Relaxed structures: amorphous SiO2/HfO2 with an oxide layer of 50% Ac and 50% Ce

Each slab has the added oxide between SiO2 below and HfO2 above. Learned potentials melted, quenched and relaxed it. DFT then relaxed only its middle, for up to 12 steps.

A slab (Ac4Ce4Hf24O110Si24), relaxed in r2SCAN:
166
Lattice="10.5 0 0 0 10.5 0 0 0 30" pbc="T T F"
O 8.393 4.509 5.312
O 8.244 7.063 5.301
O 7.973 9.884 5.386
O 0.347 5.81 5.523
O 7.394 2.097 5.654
O 5.726 4.216 5.786
O 3.001 4.612 5.815
Si 9.213 5.822 5.838
O 9.852 1.128 5.99
Si 7.237 3.66 6.09
Si 8.273 8.459 6.143
Si 8.248 0.815 6.162
O 0.649 3.451 6.233
Si 1.443 4.853 6.326
O 4.195 2.248 6.423
Si 4.308 3.884 6.51
O 9.821 8.393 6.58
Si 0.405 1.994 6.87
O 1.873 1.411 7.121
O 1.326 9.439 7.39
Si 3.43 1.327 7.51
O 9.158 5.789 7.465
O 7.431 8.527 7.558
O 3.8 10.243 7.615
O 7.784 0.582 7.716
O 7.485 3.846 7.703
O 1.698 5.361 7.857
Si 0.031 8.687 7.982
O 4.382 4.26 8.114
O 3.086 7.684 8.177
Si 2.68 9.255 8.238
O 10.147 2.132 8.265
Si 8.338 4.94 8.561
Si 7.905 9.722 8.597
Si 1.965 6.646 8.796
O 0.535 7.417 8.853
O 9.495 9.501 8.927
O 3.798 1.893 8.982
O 1.808 3.419 9.235
Si 3.468 3.452 9.315
Si 0.207 3.143 9.415
O 9.618 4.335 9.42
O 7.435 5.72 9.626
O 2.367 9.855 9.729
O 7.094 9.775 9.963
O 2.474 5.987 10.175
O 0.061 2.381 10.825
O 3.909 3.711 10.856
O 6.113 7.522 10.99
O 4.634 9.631 11.011
Si 7.347 6.42 11.126
Si 3.159 10.253 11.116
Si 6.16 9.123 11.151
O 3.167 1.299 11.525
O 8.677 7.163 11.589
Si 2.172 5.514 11.726
Ac 10.009 10.451 11.802
Si 4.106 2.536 12.048
O 1.587 4.051 12.013
O 8.357 1.5 12.086
O 5.654 2.221 12.077
O 1.075 6.623 12.214
O 2.18 9.538 12.195
Si 0.259 3.143 12.302
O 6.84 5.369 12.274
O 6.795 9.597 12.539
O 9.591 4.155 12.745
O 3.428 5.928 12.681
Ce 7.463 3.064 12.954
O 0.459 1.852 13.224
Hf 2.477 7.809 13.168
O 3.634 2.893 13.592
O 9.184 9.2 13.656
Ac 9.568 6.572 13.81
Si 7.58 9.208 13.921
Ce 5.437 6.214 14.114
O 4.236 8.028 14.096
O 7.175 7.684 14.336
O 1.348 7.968 14.641
O 6.437 4.47 14.777
O 4.861 0.924 14.902
O 8.387 2.685 14.933
Si 3.646 2.037 15.017
O 7.313 10.425 14.966
O 2.361 1.079 15.209
Ac 0.127 1.986 15.705
Si 6.096 0.466 15.902
O 0.985 4.285 16.006
O 8.753 5.56 16.126
Ac 3.167 9.339 16.077
O 4.398 5.889 16.209
O 3.767 3.047 16.311
Hf 7.583 3.805 16.354
O 6.425 1.882 16.666
O 5.579 9.67 16.716
Hf 2.731 4.889 16.806
O 1.562 6.453 17.316
O 9.318 3.381 17.408
Hf 10.196 5.493 17.565
O 1.683 9.533 17.902
O 3.863 0.588 17.958
O 0.614 1.41 18.145
O 6.285 4.136 18.066
O 3.928 7.732 18.246
Hf 5.197 6.121 18.305
Hf 5.05 2.23 18.416
O 6.497 7.677 18.429
O 10.053 7.317 18.56
O 3.503 4.911 18.682
O 6.265 0.596 18.796
O 0.885 4.315 18.885
Hf 5.119 9.361 18.907
Hf 10.154 2.735 19.164
O 8.666 5.249 19.198
Ce 1.783 7.926 19.232
Hf 2.2 0.592 19.306
O 3.278 2.46 19.484
O 8.282 2.336 19.729
Ce 8.287 7.592 19.723
O 3.438 9.592 19.961
Hf 7.22 4.206 20.143
O 5.695 5.635 20.172
O 8.843 9.697 20.186
Hf 7.481 0.554 20.315
O 5.812 2.618 20.338
Hf 2.407 4.113 20.315
O 0.953 9.805 20.383
O 1.038 2.388 20.66
O 1.761 6.131 20.677
O 6.164 9.352 20.706
O 7.47 6.657 21.565
O 9.741 7.714 21.659
O 9.091 3.775 21.828
O 4.013 4.191 22.026
O 6.644 0.81 22.135
O 6.541 4.257 22.144
O 4.08 7.662 22.15
Hf 10.438 9.722 22.1
O 4.03 0.812 22.186
O 9.351 0.914 22.163
O 1.259 4.284 22.369
Hf 0.589 6.281 22.351
Hf 5.521 2.538 22.521
Hf 0.188 2.482 22.628
Hf 5.626 6.072 22.551
O 1.331 0.625 22.693
O 1.352 8.229 22.899
Hf 5.427 9.751 22.864
Hf 8.202 7.493 23.223
O 6.226 8.02 23.353
Hf 8.113 4.185 23.547
O 9.505 5.918 23.559
Hf 7.981 0.872 23.7
Hf 2.807 4.287 23.671
O 8.941 9.393 23.662
Hf 2.906 1.008 23.832
Hf 3.047 7.634 23.808
O 6.874 2.624 24.03
O 7.075 5.859 24.049
O 4.154 2.608 24.062
O 4.232 5.9 24.07
O 1.777 6.043 24.112
O 9.35 2.541 24.181
O 1.676 2.617 24.234
O 3.608 9.589 24.257
O 6.364 10.428 24.439

A slab (Ac4Ce4Hf24O110Si24), relaxed in r2SCAN:
166
Lattice="10.5 0 0 0 10.5 0 0 0 30" pbc="T T F"
O 4.413 2.258 5.393
O 3.94 5.146 5.443
O 2.058 3.404 5.581
O 4.41 7.723 5.697
O 5.436 10.142 5.784
O 2.868 0.084 5.853
Si 3.628 3.621 5.926
O 1.858 6.798 5.852
O 9.622 7.086 5.901
Si 4.308 0.776 6.141
O 0.536 1.276 6.09
O 7.02 7.79 6.058
Si 3.434 6.524 6.179
Si 5.616 8.594 6.348
O 0.703 9.109 6.271
O 10.113 3.799 6.422
Si 0.883 2.815 6.511
O 7.891 5.193 6.531
Si 0.564 7.515 6.529
Si 1.424 10.497 6.59
Si 8.194 6.815 6.652
O 8.135 2.381 7.243
Si 8.693 3.921 7.196
O 3.928 3.719 7.515
O 4.317 1.161 7.733
O 3.536 6.479 7.788
O 1.507 2.741 8.027
O 5.439 8.671 7.965
O 0.491 7.145 8.125
O 1.609 0.13 8.212
O 8.406 7.182 8.233
O 6.822 0.281 8.261
Si 7.302 1.797 8.527
Si 4.563 2.6 8.47
O 6.127 2.892 8.568
O 8.848 4.271 8.756
Si 1.221 1.483 9.014
O 10.093 1.463 9.128
Si 6.03 9.64 9.115
Si 9.74 7.282 9.171
Si 3.87 6.351 9.357
O 5.472 5.886 9.498
O 4.02 2.753 9.991
O 2.975 5.13 10.047
O 9.914 8.693 9.958
O 7.798 1.816 10.075
O 7.075 8.839 10.053
O 5.026 10.416 10.125
Si 8.948 4.625 10.303
O 9.72 6.079 10.325
O 3.63 7.574 10.336
O 1.739 1.444 10.516
Si 9.342 1.763 10.506
O 9.661 3.311 11.037
Si 3.607 3.965 10.992
O 7.5 4.845 10.991
Si 6.072 5.62 10.98
O 9.534 0.488 11.511
Si 9.913 9.358 11.452
Si 7.042 8.49 11.625
O 4.915 4.723 11.729
Si 4.86 10.456 11.737
O 6.323 7.039 11.777
O 3.495 9.663 12.136
O 2.568 3.55 12.156
O 8.607 8.535 12.151
O 0.816 9.216 12.197
O 6.169 9.645 12.373
Ce 2.054 0.874 12.586
O 4.612 1.275 12.604
Ac 2.879 7.442 12.607
O 0.993 6.038 13.19
Hf 1.129 4.045 13.533
O 0.589 2.028 13.632
O 9.594 4.349 13.691
Ce 9.304 6.506 13.843
O 7.164 6.155 14.17
O 4.685 8.215 14.447
Ac 8.453 2.432 14.614
O 2.795 0.511 14.717
O 10.422 8.319 14.897
O 7.84 8.597 14.917
Ce 4.746 10.469 14.993
O 5.896 2.145 15.226
O 2.113 3.755 15.16
O 9.391 0.325 15.345
O 4.806 4.79 15.502
Si 9.192 9.247 15.543
Ce 6.197 7.214 15.566
O 9.437 6.101 15.914
Si 5.755 3.554 16.031
O 7.262 4.166 16.206
O 2.138 6.334 16.2
Ac 1.151 1.555 16.451
O 9.761 3.156 16.499
O 5.7 9.442 16.567
Hf 3.087 4.703 16.711
Hf 0.631 7.46 16.706
O 1.742 9.068 16.949
O 9.314 8.81 17.113
Hf 8.981 4.724 17.417
O 5.093 3.345 17.52
O 2.22 3.325 17.827
O 3.754 0.521 17.988
O 0.026 5.978 18.176
O 7.406 6.128 18.233
O 7.426 0.756 18.313
O 4.16 5.667 18.369
O 0.406 0.225 18.457
Hf 5.612 10.092 18.582
Hf 6.043 4.662 18.848
Hf 2.301 9.762 18.81
O 7.907 3.6 18.859
Hf 9.082 9.991 18.875
O 4.26 8.691 19.232
O 7.098 8.845 19.184
O 1.877 7.879 19.441
Ac 3.413 2.446 19.816
Hf 3.734 6.889 19.938
O 9.509 8.23 19.852
Hf 7.328 1.946 20.008
Hf 7.668 7.161 20.02
Hf 0.382 6.645 20.059
O 5.721 3.339 20.229
O 5.682 0.684 20.315
O 5.741 6.135 20.382
O 2.324 0.39 20.454
O 8.892 0.675 20.484
O 2.167 5.631 20.508
O 9.099 5.754 20.524
O 0.396 1.791 22.135
O 3.898 1.789 22.133
O 7.398 1.789 22.133
O 0.397 7.042 22.142
O 3.896 7.04 22.137
O 7.402 7.039 22.14
O 0.399 4.516 22.335
O 3.898 4.515 22.333
O 7.401 4.514 22.332
O 0.399 9.764 22.332
O 3.9 9.764 22.329
O 7.403 9.762 22.332
Hf 2.15 0.379 22.617
Hf 5.652 0.377 22.617
Hf 9.151 0.379 22.619
Hf 2.149 5.63 22.625
Hf 5.65 5.628 22.623
Hf 9.149 5.63 22.626
Hf 0.398 3.042 23.721
Hf 3.899 3.04 23.718
Hf 7.399 3.04 23.719
Hf 0.399 8.295 23.725
Hf 3.9 8.293 23.721
Hf 7.402 8.292 23.723
O 2.151 1.748 24.088
O 5.649 1.748 24.086
O 9.146 1.747 24.091
O 2.148 4.188 24.148
O 5.649 4.188 24.146
O 9.149 4.187 24.148
O 2.155 6.999 24.097
O 5.647 7 24.092
O 9.147 6.997 24.101
O 2.149 9.441 24.145
O 5.651 9.441 24.144
O 9.152 9.439 24.148

A slab (Ac4Ce4Hf24O110Si24), relaxed in r2SCAN:
166
Lattice="10.5 0 0 0 10.5 0 0 0 30" pbc="T T F"
O 0.461 9.756 5.353
O 0.655 1.933 5.458
O 9.621 7.134 5.548
O 3.019 0.403 5.786
O 9.746 4.379 5.852
Si 1.363 0.512 5.962
Si 9.87 8.713 6.047
O 8.379 9.39 6.036
Si 10.28 2.947 6.443
Si 9.252 5.818 6.496
O 5.738 10.232 6.466
Si 4.124 10.233 6.843
O 7.651 5.815 6.901
O 3.642 8.702 6.904
O 8.962 2.128 6.981
O 4.944 6.432 6.979
Si 7.14 9.61 7.093
O 2.16 6.698 7.442
O 0.056 8.493 7.499
O 1.25 0.537 7.579
Si 3.674 7.267 7.615
Si 6.43 6.566 7.694
O 0.745 3.134 7.759
O 6.796 8.162 7.757
O 10.139 5.967 7.852
Si 0.728 7.141 8.095
O 7.773 0.113 8.207
O 4.055 0.388 8.337
Si 8.644 1.46 8.433
Si 0.999 1.764 8.615
O 7.853 2.668 9.148
O 6.143 5.999 9.216
O 3.961 7.389 9.21
O 10.054 1.381 9.411
O 2.216 1.75 9.631
Si 3.063 0.327 9.672
O 1.003 7.26 9.67
O 1.951 9.658 9.909
O 5.881 2.166 10.638
Si 7.359 2.77 10.687
Si 1.155 8.469 10.729
Ce 5.311 6.929 10.843
O 7.371 8.043 10.903
O 3.982 0.349 10.98
O 10.093 8.694 11.181
Si 10.038 1.869 11.321
O 7.306 4.269 11.291
O 0.001 3.395 11.393
O 8.421 1.803 11.478
O 4.39 5.114 11.544
Si 4.979 1.391 11.721
Si 8.767 7.881 11.687
O 9.091 6.217 11.758
O 0.492 0.855 12.008
O 2.079 8.035 11.995
Si 7.903 5.273 12.412
O 4.106 2.513 12.49
O 5.966 0.497 12.593
Si 4.083 4.15 12.81
O 6.758 6.35 12.939
Ce 0.291 4.571 13.269
O 8.546 8.248 13.287
O 2.534 4.307 13.353
Si 2.024 7.654 13.613
O 8.516 4.468 13.652
O 0.759 6.626 13.867
Si 7.217 7.587 14.022
O 6.048 8.711 14.026
O 5.029 4.488 14.065
Si 5.814 10.354 14.084
Ac 1.686 0.931 14.175
O 3.396 7.036 14.167
O 4.285 0.024 14.529
O 1.67 8.982 14.483
O 9.877 0.224 14.769
O 7.091 0.527 14.846
O 0.455 3.22 14.878
O 7.62 6.957 15.411
Si 8.561 0.718 15.55
Ce 3.198 5.108 15.62
Ac 6.823 4.367 15.877
Ac 10.145 8.225 15.98
O 8.656 2.252 16.137
O 4.389 3.113 16.19
Ac 3.584 8.819 16.411
O 2.478 1.171 16.572
O 1.946 6.84 16.567
O 9.276 5.135 16.765
O 4.804 5.819 16.815
Hf 10.333 3.458 16.903
O 8.582 10.278 16.895
Si 3.938 1.787 16.956
O 5.051 0.593 17.058
O 1.638 4.399 17.063
O 1.268 9.459 17.273
O 0.271 1.91 18.308
O 6.744 4.67 18.43
Hf 1.72 6.107 18.466
O 10.423 7.321 18.512
Hf 1.543 0.313 18.604
Hf 8.613 0.994 18.551
O 6.756 1.948 18.642
O 3.739 2.108 18.592
O 8.895 3.229 18.588
O 3.51 7.357 18.625
O 6.734 7.199 18.708
O 3.502 9.998 18.733
Ce 8.689 5.777 18.857
Hf 5.091 5.874 18.955
Hf 5.333 0.554 19.139
O 3.176 4.885 19.235
O 0.34 4.803 19.293
O 7.218 10.073 19.259
O 10.01 10.154 19.303
Hf 7.003 3.308 20.133
Hf 10.274 3.142 20.211
Hf 0.033 8.466 20.238
Hf 3.546 3.224 20.264
Hf 6.789 8.413 20.269
Hf 3.393 8.567 20.253
O 5.281 4.384 20.41
O 1.688 9.709 20.387
O 1.671 2.269 20.614
O 1.664 7.144 20.584
O 8.678 7.521 20.644
O 5.131 9.607 20.578
O 8.662 1.826 20.668
O 5.152 1.877 20.724
O 8.559 4.563 20.655
O 5.105 7.099 20.705
O 3.402 3.086 22.359
O 6.904 3.087 22.359
O 10.405 3.084 22.361
O 3.406 8.336 22.357
O 6.908 8.337 22.356
O 10.408 8.337 22.355
O 3.404 0.559 22.552
O 6.907 0.561 22.553
O 10.405 0.557 22.555
O 3.406 5.809 22.554
O 6.903 5.809 22.554
O 10.402 5.809 22.555
Hf 1.654 1.673 22.843
Hf 5.156 1.673 22.841
Hf 8.656 1.674 22.844
Hf 1.654 6.923 22.839
Hf 5.155 6.924 22.84
Hf 8.652 6.923 22.841
Hf 3.404 4.336 23.944
Hf 6.902 4.337 23.943
Hf 10.403 4.337 23.945
Hf 3.404 9.587 23.941
Hf 6.906 9.587 23.941
Hf 10.405 9.584 23.942
O 1.655 3.041 24.316
O 5.154 3.04 24.314
O 8.656 3.042 24.316
O 1.654 8.291 24.31
O 5.157 8.293 24.311
O 8.655 8.292 24.312
O 1.655 0.232 24.369
O 5.154 0.233 24.366
O 8.654 0.233 24.37
O 1.654 5.482 24.366
O 5.154 5.483 24.368
O 8.651 5.482 24.369

A slab (Ac4Ce4Hf24O110Si24), relaxed in r2SCAN:
166
Lattice="10.5 0 0 0 10.5 0 0 0 30" pbc="T T F"
O 3.448 8.718 5.406
O 6.03 9.548 5.535
O 0.634 7.739 5.56
O 8.596 8.468 5.894
O 4.009 0.845 6.002
Si 2.166 7.961 6.131
Si 4.506 9.771 6.117
O 7.993 0.663 6.167
O 9.42 3.087 6.285
Si 7.485 9.611 6.308
O 9.349 5.873 6.377
O 2.666 6.396 6.358
Si 9.773 7.464 6.45
O 3.148 3.468 6.469
O 10.472 0.589 6.551
Si 9.185 1.55 6.845
Si 3.411 1.947 7.064
Si 9.834 4.478 7.091
Si 2.521 4.906 7.066
O 0.948 4.583 7.239
O 1.863 9.152 7.246
Si 1.078 0.036 7.607
O 2.069 1.305 7.723
O 4.611 9.432 7.714
O 7.209 9.273 7.871
O 10.144 7.732 8.027
O 8.902 1.745 8.445
O 4.399 2.02 8.362
O 3.348 5.159 8.423
O 9.188 4.302 8.579
Si 5.838 8.989 8.669
O 0.243 10.16 8.947
O 5.655 7.423 9.057
Si 9.585 2.913 9.372
Si 10.313 8.642 9.361
O 0.724 2.717 9.456
Si 4.547 1.153 9.774
O 5.367 10.194 9.795
Si 3.576 5.081 9.993
O 8.911 8.661 10.107
O 5.178 5.12 10.213
O 2.959 1.222 10.378
O 0.949 8.12 10.395
Si 5.884 6.559 10.477
Si 1.912 2.499 10.556
O 2.851 3.801 10.649
O 2.892 6.415 10.564
O 7.471 6.546 10.737
O 5.453 2.006 10.812
O 9.118 2.877 10.915
Si 2.233 7.663 11.287
Si 8.255 7.862 11.36
O 3.052 9.016 11.636
O 5.164 7.125 11.818
O 9.82 0.494 12.008
O 1.065 2.277 11.953
O 7.163 8.899 11.986
Si 9.881 2.096 12.129
Si 5.66 2.202 12.393
O 9.317 7.415 12.441
Ce 1.207 10.194 12.671
O 1.695 7.222 12.768
O 7.138 1.896 12.94
O 5.185 3.66 12.857
Ce 5.28 8.9 12.98
O 4.788 0.98 13.157
O 9.425 2.645 13.579
O 2.478 0.603 14.233
Si 7.983 2.286 14.295
Si 2.356 7.125 14.259
O 0.278 9.632 14.311
O 3.475 8.273 14.537
Si 3.95 1.124 14.57
O 2.977 5.653 14.56
O 6.381 8.326 14.618
Ce 4.938 4.663 14.725
Ac 8.963 7.967 14.668
O 4.051 2.652 15.112
O 7.285 3.55 15.067
O 8.015 1.039 15.331
O 1.143 7.338 15.324
O 4.523 0.397 15.905
O 9.21 5.762 15.873
O 0.549 3.075 15.997
O 6.142 5.694 16.059
Ac 1.867 9.594 16.416
Ac 1.077 5.27 16.615
Hf 7.87 4.748 16.762
Ac 5.653 8.119 16.996
O 8.276 8.762 17.011
O 3.764 4.181 17.065
O 2.253 1.45 17.221
Si 0.742 2.1 17.211
Hf 4.14 2.194 17.214
O 10.273 0.811 17.323
Ce 8.07 0.635 17.479
O 8.663 3.162 17.824
O 5.985 2.393 17.992
O 3.697 9.231 18.04
O 7.75 6.169 18.265
O 0.477 8.869 18.287
O 2.464 6.29 18.459
O 6.354 10.029 18.457
O 0.701 2.955 18.649
O 10.371 6.232 18.629
O 5.223 6.297 18.748
Hf 9.105 7.827 18.671
Hf 3.788 4.931 18.968
O 3.72 2.732 19.262
O 8.908 9.875 19.421
Hf 9.14 3.009 19.794
Hf 3.695 9.56 19.944
O 2.24 0.57 20.047
O 7.634 1.475 20.01
Hf 5.896 2.615 20.023
Hf 0.513 9.819 20.045
O 7.464 4.13 20.087
Hf 6.656 6.036 20.07
Hf 1.215 6.449 20.083
O 7.603 7.853 20.144
Hf 1.801 2.614 20.311
O 2.194 8.334 20.339
Hf 7.005 9.834 20.305
O 2.315 4.626 20.387
O 5.112 0.779 20.635
O 10.37 1.353 20.606
O 5.09 4.535 20.619
O 5.144 8.367 20.648
O 10.24 4.396 20.692
O 10.223 7.962 20.651
O 1.046 2.799 22.279
O 6.296 2.788 22.28
O 1.048 6.287 22.273
O 6.297 6.291 22.276
O 1.048 9.79 22.278
O 6.298 9.784 22.279
O 3.771 2.788 22.472
O 9.019 2.793 22.47
O 3.772 6.288 22.47
O 9.022 6.29 22.466
O 3.772 9.787 22.47
O 9.024 9.793 22.472
Hf 4.887 1.037 22.763
Hf 10.136 1.044 22.762
Hf 4.887 4.539 22.762
Hf 10.139 4.542 22.76
Hf 4.891 8.037 22.763
Hf 10.139 8.039 22.757
Hf 2.302 2.789 23.861
Hf 7.553 2.79 23.863
Hf 2.303 6.287 23.858
Hf 7.556 6.288 23.86
Hf 2.304 9.787 23.86
Hf 7.554 9.788 23.861
O 1.01 1.045 24.232
O 6.259 1.039 24.233
O 1.011 4.545 24.235
O 6.262 4.542 24.233
O 1.012 8.039 24.229
O 6.263 8.04 24.236
O 3.45 1.036 24.285
O 8.7 1.041 24.288
O 3.453 4.538 24.286
O 8.703 4.54 24.285
O 3.452 8.037 24.286
O 8.704 8.038 24.282

A slab (Ac4Ce4Hf24O110Si24), relaxed in r2SCAN:
166
Lattice="10.5 0 0 0 10.5 0 0 0 30" pbc="T T F"
O 0.962 0.732 5.441
O 6.463 9.793 5.388
O 8.982 10.395 5.448
O 8.366 7.775 5.625
O 3.79 0.089 5.669
O 9.45 2.54 5.689
O 7.145 3.904 5.768
Si 9.97 1.032 6.049
O 9.337 5.275 5.998
Si 7.912 9.303 5.966
O 4.889 5.607 6.072
O 4.597 8.189 6.116
Si 5.062 9.721 6.226
Si 2.286 0.317 6.305
O 4.737 3.018 6.312
Si 8.681 3.822 6.336
Si 5.747 4.28 6.503
Si 9.066 6.73 6.68
Si 4.341 6.861 6.977
O 0.046 7.358 7.01
O 1.889 9.407 7.017
O 2.49 1.681 7.179
O 2.732 6.909 7.322
Si 3.699 2.698 7.501
Si 1.471 7.931 7.574
O 7.829 9.237 7.6
O 9.979 0.842 7.665
O 5.452 10.163 7.765
O 8.011 6.479 7.94
O 8.748 3.639 7.956
O 3.157 4.156 8.042
O 6.177 4.528 8.054
O 5.326 6.929 8.286
O 4.516 2.015 8.72
O 0.675 4.201 8.68
Si 6.609 5.971 8.661
Si 6.807 9.943 8.655
O 7.617 0.845 9.048
Si 9.261 0.949 9.116
Si 9.714 3.796 9.224
O 1.212 7.987 9.173
Si 2.205 4.356 9.322
O 9.599 2.339 9.932
O 6.778 8.963 9.929
O 2.465 5.814 9.974
O 9.878 10.299 10.038
Si 3.882 2.018 10.259
O 2.68 3.178 10.333
O 9.206 4.924 10.265
O 6.713 5.8 10.257
Si 1.986 7.293 10.445
O 2.983 0.623 10.468
O 3.21 8.404 10.745
Ce 9.11 8.61 11.015
Si 7.986 5.369 11.237
O 5.077 2.185 11.286
Si 3.054 9.891 11.499
O 0.877 7.22 11.597
O 8.225 6.768 11.984
Ac 5.625 7.793 12.185
O 7.607 4.299 12.341
O 7.633 9.764 12.317
O 4.5 10.159 12.268
Ac 7.135 1.88 12.448
O 3.417 6.491 12.699
O 2.016 9.651 12.701
O 9.958 8.851 12.859
O 3.863 3.788 13.787
Ce 1.342 7.821 13.778
Si 4.546 0.054 13.899
Si 3.757 5.45 13.906
O 5.895 0.861 14.237
O 7.136 7.774 14.213
Hf 8.468 9.45 14.17
O 3.319 1.103 14.294
O 5.278 5.909 14.305
O 8.928 0.866 14.43
O 4.716 9.018 14.396
Ce 7.542 5.408 14.682
Si 3.302 2.686 14.847
O 7.213 3.497 14.913
O 2.433 5.689 14.869
O 1.751 3.042 15.159
O 10.172 8.772 15.197
O 9.907 5.866 15.358
O 2.315 8.657 15.63
Ac 0.481 0.881 15.705
Hf 5.926 8.298 15.907
Hf 0.967 4.823 16.131
O 7.66 9.381 16.106
O 4.067 2.652 16.275
O 10.078 3.229 16.493
Ac 6.713 1.646 16.596
O 6.851 6.57 16.618
O 4.231 7.157 16.862
Si 2.682 7.761 16.948
Ce 9.551 7.875 17.043
O 5.17 9.87 16.967
O 1.435 6.702 17.074
O 10.386 9.905 17.534
O 5.842 3.876 17.783
Hf 5.456 5.796 18.02
O 1.366 4.09 18.104
O 8.556 1.71 18.234
Hf 3.992 2.955 18.299
O 9.197 5.463 18.298
Hf 9.849 3.375 18.43
O 2.75 8.647 18.361
O 2.743 1.209 18.479
O 5.287 1.516 18.726
O 8.45 8.623 18.675
Hf 4.361 10.232 18.735
O 3.703 4.956 18.763
Hf 9.418 0.084 19.209
O 6.191 6.663 19.526
O 0.107 1.868 19.594
O 0.503 6.975 19.622
Si 9.732 5.955 19.767
O 5.667 9.365 19.837
Hf 2.069 4.903 20.053
O 10.458 4.544 20.211
O 0.616 9.948 20.212
Hf 1.831 1.173 20.279
Hf 1.892 8.344 20.263
Hf 7.181 8.259 20.265
O 2.87 3.059 20.476
O 3.136 10.048 20.644
O 2.912 6.613 20.722
O 8.64 6.62 20.723
O 8.363 9.989 20.767
O 1.913 1.315 22.386
O 7.166 1.321 22.372
O 1.913 4.804 22.393
O 7.166 4.816 22.372
O 1.916 8.303 22.386
O 7.168 8.314 22.369
O 4.436 1.317 22.57
O 9.691 1.317 22.581
O 4.438 4.814 22.575
O 9.691 4.815 22.585
O 4.44 8.313 22.566
O 9.694 8.317 22.576
Hf 3.318 3.064 22.872
Hf 8.575 3.067 22.864
Hf 3.321 6.563 22.871
Hf 8.577 6.567 22.86
Hf 3.323 10.063 22.863
Hf 8.578 10.066 22.861
Hf 0.658 1.312 23.973
Hf 5.907 1.317 23.955
Hf 0.656 4.811 23.977
Hf 5.91 4.817 23.957
Hf 0.658 8.312 23.971
Hf 5.909 8.316 23.952
O 1.949 3.057 24.35
O 7.197 3.07 24.329
O 1.949 6.561 24.345
O 7.198 6.57 24.324
O 1.95 10.058 24.334
O 7.197 10.067 24.322
O 4.758 3.066 24.391
O 10.006 3.064 24.401
O 4.758 6.57 24.391
O 10.006 6.567 24.397
O 4.758 10.066 24.384
O 10.007 10.064 24.398
